Relaxed structures from a DFT study of these cases:
- H2 adsorbed on a full inhibitor layer of trimethoxy(propyl)silane (bound by Si(nPr)(OMe)3 + H* → SiC5H13O2* + CH4O; 2.5 per nm²) on amorphous HfO2 with 6.7 OH per nm²
- the reaction C5H13O3Si* + H2 → C5H14O3Si + H* at a full inhibitor layer of trimethoxy(propyl)silane (bound by Si(nPr)(OMe)3 + H* → SiC5H13O2* + CH4O; 2.5 per nm²) on amorphous HfO2 with 6.7 OH per nm²
- the reaction C5H13O2Si* + H2 → C5H14O2Si + H* at a full inhibitor layer of trimethoxy(propyl)silane (bound by Si(nPr)(OMe)3 + H* → SiC5H13O2* + CH4O; 2.5 per nm²) on amorphous HfO2 with 6.7 OH per nm²

They can include metastable forms and reference structures, such as a clean host or a free molecule. Learned potentials proposed many of the starting structures, and made any amorphous part.

A slab (C15H52Hf28O69Si3), relaxed in r2SCAN+rVV10 with the first 49 atoms held:
167
Lattice="11.0452 0 0 -0.3012 10.8186 0 0 0 32.5" pbc="T T F"
H 3.936 6.808 6
O 4.147 7.473 6.655
H 0.503 1.544 7.021
H 2.618 3.776 7.005
O 1.034 0.885 7.479
O 1.971 3.436 7.627
H 6.892 8.544 7.691
O 1.544 9.102 7.869
O 9.528 8.735 8.066
Hf 3.057 7.979 8.209
H 4.377 10.627 8.22
O 2.018 6.307 8.3
O 4.565 9.685 8.312
O 6.901 8.257 8.61
Hf -0.088 9.996 8.559
O 10.165 4.413 8.75
Hf 2.333 1.742 8.914
O 4.261 1.958 8.916
Hf 1.026 4.792 8.981
H 6.879 6.044 8.958
O 9.872 0.572 9.287
O 6.962 5.309 9.578
O 7.571 2.533 9.751
Hf 8.725 8.243 9.782
O 1.72 0.124 9.932
Hf 5.617 9.168 10.042
O 1.548 3.061 10.13
Hf 8.717 4.309 10.109
O 3.958 7.954 10.117
Hf 5.618 2.347 10.356
O 9.403 6.454 10.389
O 10.53 9.066 10.431
O 5.564 0.263 10.567
Hf 8.797 1.012 10.78
O 7.66 9.826 10.836
O 0.983 5.385 10.872
O 5.046 4.194 10.951
O 6.887 7.56 10.973
O 9.74 2.813 11.216
Hf 6.206 5.764 11.69
O 1.466 8.172 11.661
Hf 0.733 10.249 11.7
Hf -0.152 6.857 11.828
Hf 0.517 3.438 11.92
O 7.726 4.499 11.956
O 4.279 2.079 12.061
O 6.846 1.814 12.203
Hf 3.387 7.977 12.179
O 5.192 9.052 12.168
O 9.957 0.164 12.268
O 0.981 1.473 12.337
O 4.173 6.113 12.333
Hf 5.166 0.309 12.649
O 10.291 5.028 12.582
O 2.811 10.176 12.556
Hf 4.005 4.004 12.731
Hf 7.387 8.689 12.747
O 9.41 8.102 12.764
O 2.086 3.811 13.186
O 6.787 6.865 13.482
O 6.682 10.451 13.495
Hf 7.467 3.127 13.637
O 5.735 4.212 13.605
O 0.46 9.913 13.724
O 0.385 6.864 13.89
Hf 10.798 1.073 13.993
O -0.069 3.158 14.242
O 3.009 8.107 14.231
O 8.863 1.734 14.253
O 4.404 0.282 14.538
Hf 10.201 5.153 14.563
Hf 10.163 8.6 14.724
Hf 2.273 10.097 14.712
O 8.277 4.673 14.815
H 5.749 4.963 14.807
O 7.977 8.787 14.827
O 3.167 5.131 15.007
Hf 7.924 0.135 15.134
O 1.577 1.226 15.094
O 6.57 1.861 15.141
Hf 1.859 3.353 15.205
Hf 1.918 6.803 15.37
Hf 7.388 6.757 15.449
O 9.651 10.535 15.411
O 3.851 2.826 15.487
O 9.448 6.858 15.574
O 5.812 5.425 15.724
O 0.728 5.064 15.821
O 0.958 8.573 15.849
Hf 4.983 1.305 16.212
O 6.256 7.992 16.624
O 3.075 10.416 16.653
O 6.284 10.634 16.684
Hf 4.233 4.699 16.755
H 6.174 9.638 16.793
H 0.172 1.792 17.039
H 10.093 3.185 16.983
O 3.111 6.561 17.058
H 5.563 7.559 17.136
O 2.368 3.716 17.431
O 5.304 2.996 17.489
C 10.532 2.416 17.627
H 9.807 5.263 17.564
O 7.837 5.926 17.731
H 3.311 7.226 17.732
H 0.001 10.111 17.689
H 9.722 1.768 17.974
H 9.623 6.921 18.137
H 5.984 3.132 18.168
C 9.204 5.916 18.19
Si 3.055 10.246 18.24
O 5.242 5.616 18.332
O 4.512 0.607 18.506
H 0.42 8.793 18.741
O 3.631 8.776 18.713
C 0.237 9.875 18.73
O 0.132 2.975 18.755
Si 1.53 3.847 18.809
Si 6.711 5.547 18.926
H 1.598 0.898 18.975
O 1.152 5.429 19.104
C 1.494 10.653 19.138
H 9.257 5.556 19.218
H 9.163 9.854 19.219
H 6.39 0.409 19.315
O 6.999 3.977 19.391
H 7.788 8.348 19.354
H 6.063 8.435 19.52
C 5.394 0.749 19.61
C 10.104 10.224 19.63
H 10.319 0.49 19.745
H 8.95 3.341 19.756
H 5.429 1.8 19.9
H 4.433 3.921 19.984
H 3.783 7.169 19.961
C 3.405 8.192 19.997
C 6.974 8.156 20.058
H 2.718 2.173 20.161
H 2.339 8.171 20.239
H 1.665 10.557 20.22
C 2.43 3.216 20.32
C 7.989 3.456 20.263
H 0.161 6.798 20.254
C 0.617 5.809 20.356
C 6.951 6.662 20.395
H 5.052 0.155 20.462
H 7.656 2.475 20.611
H 10.226 9.801 20.632
H 10.89 5.112 20.707
C 3.664 4.009 20.753
H 3.432 5.078 20.804
H 3.941 8.74 20.777
H 7.866 6.407 20.942
H 7.236 10.083 21.05
H 1.694 3.19 21.137
H 8.122 4.099 21.139
H 1.397 5.864 21.124
H 6.125 6.445 21.088
C 7.144 9.023 21.298
H 8.043 8.737 21.851
H 6.294 8.906 21.977
H 4.48 2.488 22.067
C 4.228 3.552 22.092
H 5.135 4.102 22.356
H 3.502 3.695 22.896
H 3.729 6.885 22.856
H 2.995 6.968 22.93

A slab (C15H52Hf28O69Si3), relaxed in r2SCAN+rVV10 with the first 49 atoms held:
167
Lattice="11.0452 0 0 -0.3012 10.8186 0 0 0 32.5" pbc="T T F"
H 3.936 6.808 6
O 4.147 7.473 6.655
H 0.503 1.544 7.021
H 2.618 3.776 7.005
O 1.034 0.885 7.479
O 1.971 3.436 7.627
H 6.892 8.544 7.691
O 1.544 9.102 7.869
O 9.528 8.735 8.066
Hf 3.057 7.979 8.209
H 4.377 10.627 8.22
O 2.018 6.307 8.3
O 4.565 9.685 8.312
O 6.901 8.257 8.61
Hf -0.088 9.996 8.559
O 10.165 4.413 8.75
Hf 2.333 1.742 8.914
O 4.261 1.958 8.916
Hf 1.026 4.792 8.981
H 6.879 6.044 8.958
O 9.872 0.572 9.287
O 6.962 5.309 9.578
O 7.571 2.533 9.751
Hf 8.725 8.243 9.782
O 1.72 0.124 9.932
Hf 5.617 9.168 10.042
O 1.548 3.061 10.13
Hf 8.717 4.309 10.109
O 3.958 7.954 10.117
Hf 5.618 2.347 10.356
O 9.403 6.454 10.389
O 10.53 9.066 10.431
O 5.564 0.263 10.567
Hf 8.797 1.012 10.78
O 7.66 9.826 10.836
O 0.983 5.385 10.872
O 5.046 4.194 10.951
O 6.887 7.56 10.973
O 9.74 2.813 11.216
Hf 6.206 5.764 11.69
O 1.466 8.172 11.661
Hf 0.733 10.249 11.7
Hf -0.152 6.857 11.828
Hf 0.517 3.438 11.92
O 7.726 4.499 11.956
O 4.279 2.079 12.061
O 6.846 1.814 12.203
Hf 3.387 7.977 12.179
O 5.192 9.052 12.168
O 9.954 0.163 12.269
O 0.979 1.472 12.336
O 4.174 6.113 12.333
O 10.293 5.03 12.587
O 2.809 10.179 12.554
Hf 5.159 0.308 12.651
Hf 4.011 4.003 12.743
Hf 7.389 8.695 12.743
O 9.408 8.102 12.764
O 2.089 3.821 13.182
O 6.789 6.86 13.472
O 6.685 10.453 13.492
Hf 7.469 3.123 13.636
O 5.741 4.215 13.619
O 0.458 9.908 13.725
O 0.381 6.869 13.89
Hf 10.796 1.072 13.992
O -0.066 3.157 14.238
O 3.014 8.112 14.226
O 8.864 1.735 14.256
O 4.409 0.267 14.543
Hf 10.201 5.151 14.57
Hf 10.163 8.594 14.725
Hf 2.269 10.102 14.717
O 8.272 4.677 14.809
O 7.984 8.784 14.829
H 5.784 4.904 14.858
O 3.193 5.133 15.006
Hf 7.922 0.134 15.133
O 1.576 1.223 15.087
O 6.574 1.863 15.153
Hf 1.867 3.346 15.201
Hf 1.931 6.798 15.346
Hf 7.364 6.754 15.416
O 9.649 10.532 15.409
O 3.86 2.813 15.464
O 9.438 6.847 15.583
O 0.743 5.07 15.807
O 5.857 5.366 15.779
O 0.958 8.563 15.857
Hf 4.984 1.294 16.221
O 6.048 8.021 16.372
H 6.086 9.603 16.667
O 3.046 10.441 16.658
O 6.264 10.603 16.659
Hf 4.226 4.68 16.772
H 5.269 7.6 16.753
H 0.128 2.062 16.879
H 9.997 3.405 17.077
O 3.109 6.57 17.051
O 2.365 3.699 17.384
O 5.27 2.966 17.522
C 10.507 2.578 17.583
H -0.143 10.462 17.643
H 9.288 7.7 17.71
H 3.268 7.209 17.762
H 9.752 1.849 17.887
O 7.72 6.386 17.899
H 0.631 6.928 18.017
H 5.999 3.163 18.136
H 7.728 8.453 18.142
H 10.5 5.619 18.191
Si 2.954 10.285 18.248
C 8.386 7.597 18.311
O 5.157 5.587 18.384
O 4.516 0.528 18.536
H 0.23 9.069 18.606
O 0.158 3.015 18.73
C 0.219 6.196 18.719
C 0.103 10.154 18.663
Si 1.579 3.845 18.805
O 3.345 8.771 18.773
H 1.603 1.096 18.923
Si 6.632 5.658 18.97
C 1.709 0.022 19.09
O 7.136 4.09 19.161
H 9.037 10.161 19.218
O 1.244 5.383 19.251
H 8.665 7.547 19.362
H 9.184 4.278 19.531
H 10.793 6.735 19.545
H 5.902 10.683 19.524
C 10.003 10.49 19.614
C 5.387 0.578 19.657
H 5.792 1.589 19.731
H 8.49 2.668 19.737
H 10.252 0.75 19.786
H 3.36 2.508 19.766
C 8.307 3.732 19.886
H 3.172 7.175 20.046
H 5.424 8.126 20.029
H 1.752 8.233 20.017
C 2.844 8.213 19.996
C 2.622 3.189 20.204
H 1.552 10.736 20.175
H 3.896 4.925 20.392
H 7.041 8.609 20.461
H 4.845 0.353 20.58
C 6.696 6.481 20.64
H 10.148 10.013 20.589
C 6.227 7.938 20.747
H 1.989 2.574 20.855
H 3.232 8.756 20.861
H 8.173 3.92 20.956
C 3.344 4.247 21.049
H 7.68 6.365 21.111
H 6.022 5.849 21.236
H 5.121 3.109 21.542
H 2.604 4.86 21.57
H 0.473 6.079 21.702
C 4.305 3.625 22.056
H 0.156 6.489 22.237
C 5.762 8.293 22.154
H 5.452 9.339 22.229
H 4.916 7.669 22.453
H 3.795 2.893 22.688
H 4.75 4.378 22.712
H 6.562 8.132 22.881

A slab (C15H50Hf28O69Si3), relaxed in r2SCAN+rVV10 with the first 49 atoms held:
165
Lattice="11.0452 0 0 -0.3012 10.8186 0 0 0 32.5" pbc="T T F"
H 3.936 6.808 6
O 4.147 7.473 6.655
H 0.503 1.544 7.021
H 2.618 3.776 7.005
O 1.034 0.885 7.479
O 1.971 3.436 7.627
H 6.892 8.544 7.691
O 1.544 9.102 7.869
O 9.528 8.735 8.066
Hf 3.057 7.979 8.209
H 4.377 10.627 8.22
O 2.018 6.307 8.3
O 4.565 9.685 8.312
O 6.901 8.257 8.61
Hf -0.088 9.996 8.559
O 10.165 4.413 8.75
Hf 2.333 1.742 8.914
O 4.261 1.958 8.916
Hf 1.026 4.792 8.981
H 6.879 6.044 8.958
O 9.872 0.572 9.287
O 6.962 5.309 9.578
O 7.571 2.533 9.751
Hf 8.725 8.243 9.782
O 1.72 0.124 9.932
Hf 5.617 9.168 10.042
O 1.548 3.061 10.13
Hf 8.717 4.309 10.109
O 3.958 7.954 10.117
Hf 5.618 2.347 10.356
O 9.403 6.454 10.389
O 10.53 9.066 10.431
O 5.564 0.263 10.567
Hf 8.797 1.012 10.78
O 7.66 9.826 10.836
O 0.983 5.385 10.872
O 5.046 4.194 10.951
O 6.887 7.56 10.973
O 9.74 2.813 11.216
Hf 6.206 5.764 11.69
O 1.466 8.172 11.661
Hf 0.733 10.249 11.7
Hf -0.152 6.857 11.828
Hf 0.517 3.438 11.92
O 7.726 4.499 11.956
O 4.279 2.079 12.061
O 6.846 1.814 12.203
Hf 3.387 7.977 12.179
O 5.192 9.052 12.168
O 9.954 0.164 12.269
O 0.981 1.473 12.336
O 4.176 6.114 12.338
O 2.807 10.177 12.55
Hf 5.164 0.308 12.648
O 10.293 5.033 12.59
Hf 4.014 4.001 12.746
Hf 7.391 8.695 12.743
O 9.409 8.101 12.766
O 2.089 3.833 13.18
O 6.792 6.86 13.471
O 6.688 10.453 13.491
Hf 7.471 3.126 13.635
O 5.745 4.221 13.622
O 0.456 9.908 13.725
O 0.382 6.87 13.896
Hf 10.796 1.073 13.991
O -0.065 3.16 14.233
O 3.009 8.111 14.227
O 8.865 1.738 14.258
O 4.406 0.265 14.532
Hf 10.202 5.155 14.574
Hf 10.163 8.594 14.729
Hf 2.269 10.1 14.711
O 8.273 4.681 14.808
O 7.985 8.786 14.83
H 5.789 4.902 14.865
O 3.19 5.141 15.016
Hf 7.921 0.137 15.133
O 1.578 1.223 15.084
O 6.572 1.862 15.146
Hf 1.867 3.35 15.196
O 3.855 2.817 15.439
Hf 1.931 6.801 15.356
Hf 7.362 6.758 15.416
O 9.649 10.535 15.411
O 9.435 6.85 15.591
O 0.742 5.071 15.815
O 5.862 5.363 15.788
O 0.955 8.565 15.862
Hf 4.975 1.294 16.207
O 6.024 8.026 16.34
O 3.052 10.433 16.649
H 5.229 7.609 16.691
H 6.072 9.608 16.654
O 6.258 10.606 16.656
H 0.17 2.085 16.815
Hf 4.227 4.678 16.777
H 9.951 3.349 17.015
O 3.131 6.58 17.057
O 2.372 3.694 17.387
C 10.512 2.554 17.516
O 5.26 2.958 17.496
H -0.149 10.456 17.631
H 9.808 1.768 17.803
H 3.284 7.225 17.764
H 9.244 7.774 17.763
O 7.704 6.427 17.909
H 6.056 3.168 18.024
H 0.464 6.917 17.979
H 7.647 8.496 18.098
Si 2.949 10.303 18.24
H 10.37 5.59 18.254
C 8.315 7.662 18.321
O 5.188 5.544 18.413
O 4.497 0.568 18.505
H 0.22 9.082 18.622
O 0.124 3.022 18.672
C 0.114 6.19 18.719
C 0.094 10.168 18.657
Si 1.536 3.863 18.776
O 3.348 8.798 18.777
H 1.592 1.116 18.881
O 7.256 3.995 18.859
Si 6.69 5.556 18.939
C 1.7 0.046 19.071
O 1.184 5.403 19.192
H 9.026 10.2 19.206
H 8.397 2.39 19.394
H 8.539 7.649 19.386
H 6.234 0.247 19.563
H 10.734 6.735 19.567
C 9.993 10.527 19.599
C 5.291 0.79 19.659
H 5.488 1.859 19.741
C 8.215 3.411 19.729
H 9.164 3.95 19.704
H 5.897 8.556 19.717
H 10.252 0.789 19.756
H 3.222 2.484 19.865
H 3.001 7.143 19.934
C 2.821 8.216 19.975
H 1.745 8.381 20.055
C 2.515 3.235 20.233
H 1.541 10.784 20.159
H 3.923 4.867 20.344
H 4.768 0.457 20.56
H 10.131 10.064 20.581
C 6.887 6.05 20.732
H 7.844 3.376 20.758
C 6.164 8.512 20.777
H 1.826 2.702 20.901
H 3.317 8.635 20.854
H 7.2 8.847 20.882
C 3.273 4.308 21.024
H 7.938 6.279 20.951
H 4.934 6.805 21.193
H 6.694 5.109 21.262
C 5.971 7.114 21.341
H 5.537 9.232 21.305
H 2.557 5.031 21.426
H 4.874 3.046 21.771
C 4.108 3.725 22.157
H 6.131 7.14 22.424
H 4.615 4.507 22.728
H 3.486 3.154 22.852

A slab (C15H50Hf28O69Si3), relaxed in r2SCAN+rVV10 with the first 49 atoms held:
165
Lattice="11.0452 0 0 -0.3012 10.8186 0 0 0 32.5" pbc="T T F"
H 3.936 6.808 6
O 4.147 7.473 6.655
H 0.503 1.544 7.021
H 2.618 3.776 7.005
O 1.034 0.885 7.479
O 1.971 3.436 7.627
H 6.892 8.544 7.691
O 1.544 9.102 7.869
O 9.528 8.735 8.066
Hf 3.057 7.979 8.209
H 4.377 10.627 8.22
O 2.018 6.307 8.3
O 4.565 9.685 8.312
O 6.901 8.257 8.61
Hf -0.088 9.996 8.559
O 10.165 4.413 8.75
Hf 2.333 1.742 8.914
O 4.261 1.958 8.916
Hf 1.026 4.792 8.981
H 6.879 6.044 8.958
O 9.872 0.572 9.287
O 6.962 5.309 9.578
O 7.571 2.533 9.751
Hf 8.725 8.243 9.782
O 1.72 0.124 9.932
Hf 5.617 9.168 10.042
O 1.548 3.061 10.13
Hf 8.717 4.309 10.109
O 3.958 7.954 10.117
Hf 5.618 2.347 10.356
O 9.403 6.454 10.389
O 10.53 9.066 10.431
O 5.564 0.263 10.567
Hf 8.797 1.012 10.78
O 7.66 9.826 10.836
O 0.983 5.385 10.872
O 5.046 4.194 10.951
O 6.887 7.56 10.973
O 9.74 2.813 11.216
Hf 6.206 5.764 11.69
O 1.466 8.172 11.661
Hf 0.733 10.249 11.7
Hf -0.152 6.857 11.828
Hf 0.517 3.438 11.92
O 7.726 4.499 11.956
O 4.279 2.079 12.061
O 6.846 1.814 12.203
Hf 3.387 7.977 12.179
O 5.192 9.052 12.168
O 9.956 0.164 12.268
O 0.981 1.473 12.338
O 4.172 6.113 12.333
O 10.291 5.028 12.582
O 2.81 10.176 12.556
Hf 5.165 0.309 12.65
Hf 4.004 4.004 12.73
Hf 7.386 8.688 12.748
O 9.41 8.102 12.764
O 2.086 3.81 13.187
O 6.786 6.865 13.482
O 6.682 10.451 13.496
Hf 7.466 3.126 13.638
O 5.734 4.211 13.605
O 0.459 9.913 13.724
O 0.385 6.863 13.89
Hf 10.798 1.073 13.993
O -0.069 3.158 14.243
O 3.01 8.106 14.231
O 8.863 1.734 14.253
O 4.405 0.282 14.538
Hf 10.202 5.153 14.563
Hf 10.163 8.6 14.723
Hf 2.273 10.097 14.712
O 8.277 4.676 14.813
H 5.748 4.964 14.808
O 7.977 8.787 14.826
O 3.168 5.129 15.008
Hf 7.925 0.134 15.134
O 1.577 1.226 15.094
O 6.57 1.86 15.142
Hf 1.86 3.354 15.206
Hf 1.92 6.803 15.37
Hf 7.39 6.755 15.449
O 9.651 10.535 15.411
O 3.85 2.824 15.491
O 9.45 6.858 15.574
O 5.812 5.425 15.724
O 0.729 5.064 15.821
O 0.96 8.574 15.849
Hf 4.984 1.303 16.214
O 6.263 7.99 16.629
O 3.074 10.415 16.654
O 6.286 10.632 16.684
Hf 4.234 4.698 16.757
H 6.178 9.636 16.795
H 10.113 3.179 16.99
H 0.19 1.784 17.051
O 3.112 6.561 17.058
H 5.575 7.556 17.148
O 2.37 3.72 17.434
O 5.304 2.994 17.492
H 9.809 5.255 17.547
C 10.548 2.408 17.637
O 7.84 5.916 17.725
H 3.322 7.233 17.723
H 0 10.114 17.69
H 9.736 1.762 17.981
H 9.626 6.907 18.142
H 5.984 3.129 18.172
C 9.207 5.901 18.182
Si 3.054 10.245 18.241
O 5.244 5.615 18.334
O 4.516 0.603 18.504
H 0.423 8.792 18.733
O 3.63 8.775 18.717
C 0.239 9.873 18.728
O 0.145 2.967 18.768
Si 1.539 3.846 18.817
Si 6.715 5.543 18.924
H 1.597 0.897 18.978
O 1.155 5.425 19.117
C 1.494 10.652 19.138
H 9.262 5.527 19.205
H 9.166 9.838 19.225
H 6.395 0.413 19.312
H 7.746 8.361 19.325
O 7.001 3.974 19.392
C 5.396 0.743 19.609
H 6.027 8.424 19.551
C 10.106 10.213 19.633
H 10.316 0.478 19.753
H 8.947 3.333 19.773
H 5.422 1.792 19.908
H 3.728 7.141 19.933
H 4.44 3.951 20.011
C 3.36 8.167 19.982
H 2.747 2.174 20.148
C 6.96 8.155 20.056
H 2.288 8.153 20.19
H 1.666 10.554 20.22
C 2.444 3.211 20.323
C 7.984 3.456 20.274
H 0.139 6.78 20.263
C 0.607 5.798 20.367
C 6.966 6.66 20.39
H 5.059 0.138 20.456
H 7.646 2.479 20.628
H 10.234 9.787 20.633
H 10.888 5.09 20.712
C 3.666 4.01 20.778
H 3.88 8.692 20.788
H 3.421 5.075 20.856
H 7.899 6.417 20.913
H 7.227 10.081 21.048
H 1.705 3.161 21.136
H 8.114 4.106 21.145
H 1.382 5.863 21.139
H 6.162 6.43 21.102
C 7.159 9.02 21.294
H 8.081 8.745 21.814
H 6.335 8.886 22.001
H 4.49 2.465 22.061
C 4.231 3.527 22.109
H 5.133 4.077 22.388
H 3.501 3.646 22.914

A slab (C10H38Hf28O67Si2), relaxed in r2SCAN+rVV10 with the first 49 atoms held:
145
Lattice="11.0452 0 0 -0.3012 10.8186 0 0 0 32.5" pbc="T T F"
H 3.936 6.808 6
O 4.147 7.473 6.655
H 0.503 1.544 7.021
H 2.618 3.776 7.005
O 1.034 0.885 7.479
O 1.971 3.436 7.627
H 6.892 8.544 7.691
O 1.544 9.102 7.869
O 9.528 8.735 8.066
Hf 3.057 7.979 8.209
H 4.377 10.627 8.22
O 2.018 6.307 8.3
O 4.565 9.685 8.312
O 6.901 8.257 8.61
Hf -0.088 9.996 8.559
O 10.165 4.413 8.75
Hf 2.333 1.742 8.914
O 4.261 1.958 8.916
Hf 1.026 4.792 8.981
H 6.879 6.044 8.958
O 9.872 0.572 9.287
O 6.962 5.309 9.578
O 7.571 2.533 9.751
Hf 8.725 8.243 9.782
O 1.72 0.124 9.932
Hf 5.617 9.168 10.042
O 1.548 3.061 10.13
Hf 8.717 4.309 10.109
O 3.958 7.954 10.117
Hf 5.618 2.347 10.356
O 9.403 6.454 10.389
O 10.53 9.066 10.431
O 5.564 0.263 10.567
Hf 8.797 1.012 10.78
O 7.66 9.826 10.836
O 0.983 5.385 10.872
O 5.046 4.194 10.951
O 6.887 7.56 10.973
O 9.74 2.813 11.216
Hf 6.206 5.764 11.69
O 1.466 8.172 11.661
Hf 0.733 10.249 11.7
Hf -0.152 6.857 11.828
Hf 0.517 3.438 11.92
O 7.726 4.499 11.956
O 4.279 2.079 12.061
O 6.846 1.814 12.203
Hf 3.387 7.977 12.179
O 5.192 9.052 12.168
O 9.948 0.16 12.27
O 0.973 1.468 12.334
O 4.169 6.109 12.334
O 10.294 5.026 12.584
O 2.81 10.181 12.558
Hf 5.151 0.306 12.654
Hf 4.011 4.01 12.745
Hf 7.385 8.697 12.736
O 9.405 8.087 12.778
O 2.093 3.801 13.183
O 6.737 6.879 13.459
O 6.687 10.454 13.486
Hf 7.454 3.111 13.64
O 5.731 4.197 13.651
O 0.455 9.899 13.721
O 0.388 6.857 13.888
Hf 10.795 1.066 13.99
O -0.064 3.153 14.242
O 3.028 8.106 14.223
O 8.863 1.734 14.268
O 4.421 0.247 14.556
Hf 10.226 5.142 14.567
Hf 10.174 8.582 14.739
Hf 2.265 10.096 14.726
O 8.271 4.7 14.805
O 7.95 8.756 14.823
H 5.759 4.939 14.927
O 3.188 5.106 15.012
Hf 7.926 0.116 15.133
O 1.576 1.209 15.082
O 6.573 1.823 15.155
Hf 1.872 3.338 15.217
Hf 1.955 6.785 15.346
Hf 7.435 6.712 15.369
O 9.644 10.511 15.394
O 3.854 2.78 15.525
O 9.472 6.829 15.61
O 0.751 5.068 15.807
O 5.843 5.423 15.822
O 0.974 8.565 15.84
Hf 4.983 1.28 16.239
O 3.057 10.444 16.669
O 6.313 10.592 16.705
Hf 4.216 4.672 16.82
H 0.038 1.976 16.894
H 9.928 3.344 16.975
O 3.137 6.614 17.032
O 6.732 7.692 16.99
H 6.273 9.647 16.969
O 2.324 3.698 17.384
O 5.359 2.99 17.494
C 10.416 2.551 17.551
H 6.181 7.174 17.589
H 3.318 7.337 17.652
H -0.082 10.211 17.73
H 0.107 6.85 17.824
H 9.641 1.86 17.897
H 5.872 3.191 18.28
H 10.162 5.458 18.293
Si 2.986 10.308 18.263
O 4.543 0.573 18.513
O 4.886 5.294 18.621
C -0.117 6.157 18.638
O 0.056 3.055 18.672
H 1.566 1.081 18.835
Si 1.45 3.928 18.75
O 3.426 8.805 18.77
H 0.419 8.955 18.822
C 0.194 10.024 18.771
C 1.742 0.036 19.106
O 1.057 5.484 19.062
H 4.557 6.068 19.079
H 6.367 0.383 19.445
H 9.162 9.821 19.377
H 10.528 6.723 19.484
H 10.166 0.597 19.708
C 5.35 0.706 19.677
C 10.069 10.342 19.694
H 2.505 7.244 19.764
H 3.3 2.818 19.88
H 5.354 1.749 19.996
C 3.02 8.181 19.994
H 1.908 0.052 20.192
C 2.407 3.342 20.24
H 4.955 0.094 20.491
H 3.907 7.979 20.598
H 2.343 8.817 20.568
H 1.793 2.585 20.741
H 10.289 10.04 20.722
H 3.422 5.167 20.771
C 2.815 4.405 21.264
H 1.921 4.915 21.635
H 4.52 3.342 22.074
C 3.6 3.815 22.428
H 3.015 3.052 22.948
H 3.88 4.578 23.158

A molecule (C5H14O2Si), relaxed in r2SCAN+rVV10:
22
C5H14O2Si
Si -0.456 -0.65 -0.445
C -0.561 2.533 0.829
C -1.482 1.406 1.282
C -0.808 0.027 1.25
H -1.065 3.5 0.878
H 0.324 2.588 1.468
H -0.222 2.383 -0.197
H -1.833 1.615 2.297
H -2.377 1.392 0.651
H 0.121 0.048 1.832
H -1.444 -0.717 1.742
C 0.338 -3.065 -1.281
O 0.001 -2.207 -0.201
H -0.513 -3.204 -1.955
H 0.62 -4.033 -0.869
H 1.177 -2.667 -1.858
C 2.016 0.329 -0.791
O 0.697 0.162 -1.288
H 2.047 1.107 -0.022
H 2.408 -0.6 -0.366
H 2.656 0.632 -1.619
H -1.641 -0.579 -1.337
